Relaxed crystal structures

LuAg2 (P6222), relaxed in r2SCAN:
{"group": "P6_222", "cell": {"a": 5.184, "c": 7.933}, "sites": [["Lu", "3c", 0.5, 0, 0], ["Ag", "6i", 0.1618, 0.3236, 0]]}

LuAg2 (I4/mmm), relaxed in r2SCAN:
{"group": "I4/mmm", "cell": {"a": 3.634, "c": 9.113}, "sites": [["Lu", "2a", 0, 0, 0], ["Ag", "4e", 0, 0, 0.3307]]}

Hg2Cd (P6222), relaxed in r2SCAN:
{"group": "P6_222", "cell": {"a": 5.323, "c": 8.703}, "sites": [["Cd", "3c", 0.5, 0, 0], ["Hg", "6i", 0.1674, 0.3348, 0]]}

Ba2Sr (P6222), relaxed in r2SCAN:
{"group": "P6_222", "cell": {"a": 7.654, "c": 11.17}, "sites": [["Sr", "3c", 0.5, 0, 0], ["Ba", "6i", 0.1674, 0.3348, 0]]}

Na2Ba (P6222), relaxed in r2SCAN:
{"group": "P6_222", "cell": {"a": 7.02, "c": 10.354}, "sites": [["Ba", "3c", 0.5, 0, 0], ["Na", "6i", 0.1593, 0.3186, 0]]}

HfPb2 (P6222), relaxed in r2SCAN:
{"group": "P6_222", "cell": {"a": 5.717, "c": 7.843}, "sites": [["Hf", "3c", 0.5, 0, 0], ["Pb", "6i", 0.1706, 0.3412, 0]]}

MgHg2 (P6222), relaxed in r2SCAN:
{"group": "P6_222", "cell": {"a": 5.145, "c": 8.615}, "sites": [["Mg", "3c", 0.5, 0, 0], ["Hg", "6i", 0.1676, 0.3352, 0]]}

LuPb2 (P6222), relaxed in r2SCAN:
{"group": "P6_222", "cell": {"a": 5.907, "c": 8.208}, "sites": [["Lu", "3c", 0.5, 0, 0], ["Pb", "6i", 0.1719, 0.3438, 0]]}

Hg2Tl (P6222), relaxed in r2SCAN:
{"group": "P6_222", "cell": {"a": 5.735, "c": 8.766}, "sites": [["Tl", "3c", 0.5, 0, 0], ["Hg", "6i", 0.1652, 0.3304, 0]]}

Hg2Pb (P6222), relaxed in r2SCAN:
{"group": "P6_222", "cell": {"a": 5.813, "c": 8.293}, "sites": [["Pb", "3c", 0.5, 0, 0], ["Hg", "6i", 0.1647, 0.3294, 0]]}
